Relaxed crystal structures

Mn2Sc3AlO8 (P4332), relaxed in r2SCAN+U:
{"group": "P4_332", "cell": {"a": 8.68}, "sites": [["Mn", "8c", 0.0003, 0.0003, 0.0003], ["Al", "4b", 0.625, 0.625, 0.625], ["Sc", "12d", 0.125, 0.3674, 0.8826], ["O", "8c", 0.3883, 0.3883, 0.3883], ["O", "24e", 0.1223, 0.0982, 0.3836]]}

MgMnHfO4 (P4122), relaxed in r2SCAN+U:
{"group": "P4_122", "cell": {"a": 6.226, "c": 8.753}, "sites": [["Mg", "4a", 0, 0.2327, 0], ["Hf", "4b", 0.5, 0.2306, 0], ["Mn", "4c", 0.2508, 0.2508, 0.375], ["O", "8d", 0.9812, 0.7474, 0.2611], ["O", "8d", 0.5265, 0.2545, 0.2378]]}

Li2MnHfO4 (P4122), relaxed in r2SCAN+U:
{"group": "P4_122", "cell": {"a": 6.037, "c": 9.08}, "sites": [["Mn", "4a", 0, 0.2375, 0], ["Hf", "4b", 0.5, 0.7626, 0], ["Li", "4a", 0, 0.7564, 0], ["Li", "4b", 0.5, 0.249, 0], ["O", "8d", 0.0054, 0.2576, 0.2426], ["O", "8d", 0.4943, 0.7407, 0.2311]]}

BeMnHfO4 (Pnma), relaxed in r2SCAN+U:
{"group": "Pnma", "cell": {"a": 10.515, "b": 6.296, "c": 4.72}, "sites": [["Hf", "4a", 0, 0, 0], ["Mn", "4c", 0.2795, 0.25, 0.98], ["Be", "4c", 0.1013, 0.25, 0.4225], ["O", "4c", 0.0789, 0.25, 0.7555], ["O", "4c", 0.4373, 0.25, 0.2565], ["O", "8d", 0.1543, 0.0374, 0.2684]]}

Mn2Sc3AlO8 (P4332), relaxed in r2SCANh:
{"group": "P4_332", "cell": {"a": 8.653}, "sites": [["Mn", "8c", 0.0001, 0.0001, 0.0001], ["Al", "4b", 0.625, 0.625, 0.625], ["Sc", "12d", 0.125, 0.3673, 0.8827], ["O", "8c", 0.3882, 0.3882, 0.3882], ["O", "24e", 0.1225, 0.0984, 0.3833]]}

MnHfO3 (R3c), relaxed in r2SCANh:
{"group": "R3c", "cell": {"a": 5.371, "c": 14.337}, "sites": [["Mn", "6a", 0, 0, 0.285], ["Hf", "6a", 0, 0, 0.0011], ["O", "18b", 0.0454, 0.3531, 0.0697]]}

Mn2Sc3AlO8 (P213), relaxed in r2SCAN+U:
{"group": "P2_13", "cell": {"a": 8.676}, "sites": [["Mn", "4a", -0.0048, -0.0048, -0.0048], ["Mn", "4a", 0.6243, 0.6243, 0.6243], ["Al", "4a", 0.2543, 0.2543, 0.2543], ["Sc", "12b", 0.1285, 0.3669, 0.8801], ["O", "4a", 0.378, 0.378, 0.378], ["O", "4a", 0.8585, 0.8585, 0.8585], ["O", "12b", 0.1279, 0.1361, 0.3761], ["O", "12b", 0.1309, 0.1341, 0.8644]]}

Mn2Sc3AlO8 (P21/m), relaxed in r2SCAN+U:
{"group": "P2_1/m", "cell": {"a": 9.015, "b": 3.036, "c": 10.862, "beta": 89.33}, "sites": [["Mn", "2e", 0.7508, 0.25, 0.6434], ["Mn", "2e", 0.2652, 0.25, 0.8659], ["Al", "2e", 0.4294, 0.25, 0.106], ["Sc", "2e", 0.9266, 0.25, 0.3865], ["Sc", "2e", 0.4243, 0.25, 0.6215], ["Sc", "2e", 0.9143, 0.25, 0.8897], ["O", "2e", 0.2325, 0.25, 0.1543], ["O", "2e", 0.7156, 0.25, 0.3108], ["O", "2e", 0.1344, 0.25, 0.4873], ["O", "2e", 0.6143, 0.25, 0.0223], ["O", "2e", 0.5175, 0.25, 0.7975], ["O", "2e", -0.0245, 0.25, 0.7082], ["O", "2e", 0.4181, 0.25, 0.4202], ["O", "2e", 0.9163, 0.25, 0.0842]]}
